Relaxed crystal structures

CeP2O7 (Pa-3), relaxed in r2SCAN+U:
{"group": "Pa-3", "cell": {"a": 8.845}, "sites": [["Ce", "4a", 0, 0, 0], ["P", "8c", 0.3972, 0.3972, 0.3972], ["O", "4b", 0.5, 0.5, 0.5], ["O", "24d", 0.235, 0.4267, 0.4442]]}

CeP2O7 (P212121), relaxed in r2SCAN+U:
{"group": "P2_12_12_1", "cell": {"a": 8.578, "b": 8.74, "c": 8.81}, "sites": [["Ce", "4a", 0.24, 0.2442, 0.2274], ["P", "4a", 0.1495, 0.3562, 0.8328], ["P", "4a", 0.1547, 0.8423, 0.1306], ["O", "4a", 0.0095, 0.7676, 0.1948], ["O", "4a", 0.0269, 0.8477, 0.6623], ["O", "4a", 0.157, 0.013, 0.1603], ["O", "4a", 0.1803, 0.8052, 0.9642], ["O", "4a", 0.1961, 0.2235, 0.7171], ["O", "4a", 0.2087, 0.5071, 0.7705], ["O", "4a", 0.2211, 0.3181, 0.9855]]}

CePO4 (P21/c), relaxed in r2SCAN+U:
{"group": "P2_1/n", "cell": {"a": 6.824, "b": 7.049, "c": 6.478, "beta": 103.69}, "sites": [["Ce", "4e", 0.2846, 0.1594, 0.1005], ["P", "4e", 0.3053, 0.1632, 0.6122], ["O", "4e", 0.2504, 0.0066, 0.443], ["O", "4e", 0.3826, 0.3309, 0.4984], ["O", "4e", 0.4738, 0.1058, 0.8057], ["O", "4e", 0.1284, 0.2142, 0.7098]]}

Ce2O(PO4)2 (Cmce), relaxed in r2SCAN+U:
{"group": "Cmce", "cell": {"a": 7.091, "b": 9.053, "c": 12.636}, "sites": [["Ce", "8f", 0, 0.2069, 0.0697], ["P", "8f", 0, 0.392, 0.8576], ["O", "4a", 0, 0, 0], ["O", "8f", 0, 0.5585, 0.8763], ["O", "8f", 0, 0.3594, 0.7399], ["O", "16g", 0.1694, 0.3181, 0.9148]]}

Ce3(PO4)4 (P1), relaxed in r2SCAN+U:
{"group": "P1", "cell": {"a": 6.725, "b": 6.906, "c": 6.39, "alpha": 91, "beta": 103.84, "gamma": 88.26}, "sites": [["Ce", "1a", 0.2154, 0.6594, 0.3995], ["Ce", "1a", 0.6825, 0.8801, 0.9128], ["Ce", "1a", 0.7782, 0.3441, 0.5932], ["P", "1a", 0.2864, 0.1577, 0.5998], ["P", "1a", 0.1687, 0.6783, 0.8802], ["P", "1a", 0.6851, 0.8441, 0.3938], ["P", "1a", 0.7879, 0.365, 0.1059], ["O", "1a", 0.2686, -0.0142, 0.4412], ["O", "1a", 0.2518, 0.5512, 0.0768], ["O", "1a", 0.7108, 1.0077, 0.564], ["O", "1a", 0.7237, 0.528, 0.938], ["O", "1a", 0.3702, 0.3441, 0.522], ["O", "1a", 0.037, 0.8398, -0.0517], ["O", "1a", 0.6182, 0.671, 0.511], ["O", "1a", 0.8379, 0.1932, 0.9682], ["O", "1a", 0.443, 0.1074, 0.8111], ["O", "1a", 0.0337, 0.5734, 0.6819], ["O", "1a", 0.5215, 0.8836, 0.1871], ["O", "1a", 0.9694, 0.4246, 0.2898], ["O", "1a", 0.0745, 0.1943, 0.6452], ["O", "1a", 0.345, 0.7379, 0.7802], ["O", "1a", 0.8805, 0.8111, 0.3131], ["O", "1a", 0.6318, 0.3114, 0.2339]]}

Ce3(PO4)4 (P-1), relaxed in r2SCAN+U:
{"group": "P-1", "cell": {"a": 9.371, "b": 9.868, "c": 6.332, "alpha": 80.37, "beta": 97.36, "gamma": 88.67}, "sites": [["Ce", "2i", 0.2256, 0.9334, 0.0857], ["Ce", "2i", 0.4424, 0.2605, 0.3341], ["Ce", "2i", 0.9473, 0.7031, 0.4273], ["P", "2i", 0.2382, 0.9625, 0.5819], ["P", "2i", 0.7314, 0.4183, 0.6331], ["P", "2i", 0.4233, 0.2312, 0.8556], ["P", "2i", 0.9447, 0.7324, 0.8953], ["O", "2i", 0.1383, 0.8843, 0.4339], ["O", "2i", 0.6321, 0.3646, 0.4566], ["O", "2i", 0.3421, 1.0289, 0.4313], ["O", "2i", 0.8663, 0.4797, 0.5376], ["O", "2i", 0.3237, 0.8683, 0.779], ["O", "2i", 0.7965, 0.2955, 0.806], ["O", "2i", 0.1518, 0.0628, 0.6841], ["O", "2i", 0.6517, 0.5239, 0.7268], ["O", "2i", 0.3522, 0.1273, 0.0178], ["O", "2i", 0.912, 0.6399, 0.0999], ["O", "2i", 0.4746, 0.3384, -0.0076], ["O", "2i", 0.9762, 0.8765, -0.0443], ["O", "2i", 0.3194, 0.2914, 0.6526], ["O", "2i", 0.8145, 0.7463, 0.7152], ["O", "2i", 0.5449, 0.1591, 0.7692], ["O", "2i", 0.0621, 0.6826, 0.7753]]}

Ce3(PO4)4 (P3221), no spin, relaxed in r2SCAN+U:
{"group": "P3_221", "cell": {"a": 14.066, "c": 6.424}, "sites": [["Ce", "3a", 0.7615, 0, "2/3"], ["Ce", "6c", 0.2341, 0.4942, 0.6535], ["P", "3b", 0.2424, 0, "1/6"], ["P", "3b", 0.7241, 0, "1/6"], ["P", "6c", 0.253, 0.5041, 0.1554], ["O", "6c", 0.2135, 0.0725, 0.0339], ["O", "6c", 0.2708, 0.9246, 0.0391], ["O", "6c", 0.6999, 0.0828, 0.0555], ["O", "6c", 0.7591, 0.9483, -0.0035], ["O", "6c", 0.2317, 0.5778, 0.0055], ["O", "6c", 0.2648, 0.4248, 0.006], ["O", "6c", 0.1651, 0.4507, 0.3225], ["O", "6c", 0.3606, 0.5705, 0.2812]]}

Ce3(PO4)4 (P3221), relaxed in r2SCAN:
{"group": "P3_221", "cell": {"a": 14.069, "c": 6.428}, "sites": [["Ce", "3a", 0.7615, 0, "2/3"], ["Ce", "6c", 0.2341, 0.4942, 0.6535], ["P", "3b", 0.2422, 0, "1/6"], ["P", "3b", 0.7238, 0, "1/6"], ["P", "6c", 0.253, 0.5041, 0.155], ["O", "6c", 0.2132, 0.0724, 0.0338], ["O", "6c", 0.2705, 0.9246, 0.0391], ["O", "6c", 0.6998, 0.083, 0.0564], ["O", "6c", 0.759, 0.9486, 0.9963], ["O", "6c", 0.2316, 0.5778, 0.0053], ["O", "6c", 0.2646, 0.4247, 0.0058], ["O", "6c", 0.1652, 0.4508, 0.3224], ["O", "6c", 0.3607, 0.5707, 0.2801]]}

Ce3(PO4)4 (P-1), relaxed in r2SCAN+U:
{"group": "P-1", "cell": {"a": 6.651, "b": 13.867, "c": 6.383, "alpha": 88.75, "beta": 103.06, "gamma": 91.06}, "sites": [["Ce", "2i", 0.2747, 0.0686, 0.1039], ["Ce", "2i", 0.2825, 0.593, 0.1124], ["Ce", "2i", 0.1858, 0.319, 0.429], ["P", "2i", 0.3021, 0.091, 0.6296], ["P", "2i", 0.3157, 0.5705, 0.6128], ["P", "2i", 0.1855, 0.3357, 0.9163], ["P", "2i", 0.2111, 0.8306, 0.8582], ["O", "2i", 0.2433, 0.0241, 0.4378], ["O", "2i", 0.231, 0.4919, 0.448], ["O", "2i", 0.3617, 0.1888, 0.5383], ["O", "2i", 0.4163, 0.6437, 0.4828], ["O", "2i", 0.4814, 0.0523, 0.8079], ["O", "2i", 0.4742, 0.5371, 0.8132], ["O", "2i", 0.1347, 0.106, 0.7559], ["O", "2i", 0.1442, 0.6084, 0.7136], ["O", "2i", 0.221, 0.2541, 0.0866], ["O", "2i", 0.2491, 0.7444, 0.0225], ["O", "2i", 0.1239, 0.4234, 0.033], ["O", "2i", 0.1179, 0.9171, -0.0488], ["O", "2i", 0.0068, 0.3226, 0.7182], ["O", "2i", 0.0492, 0.7976, 0.6605], ["O", "2i", 0.3733, 0.3499, 0.8169], ["O", "2i", 0.4152, 0.8568, 0.8004]]}
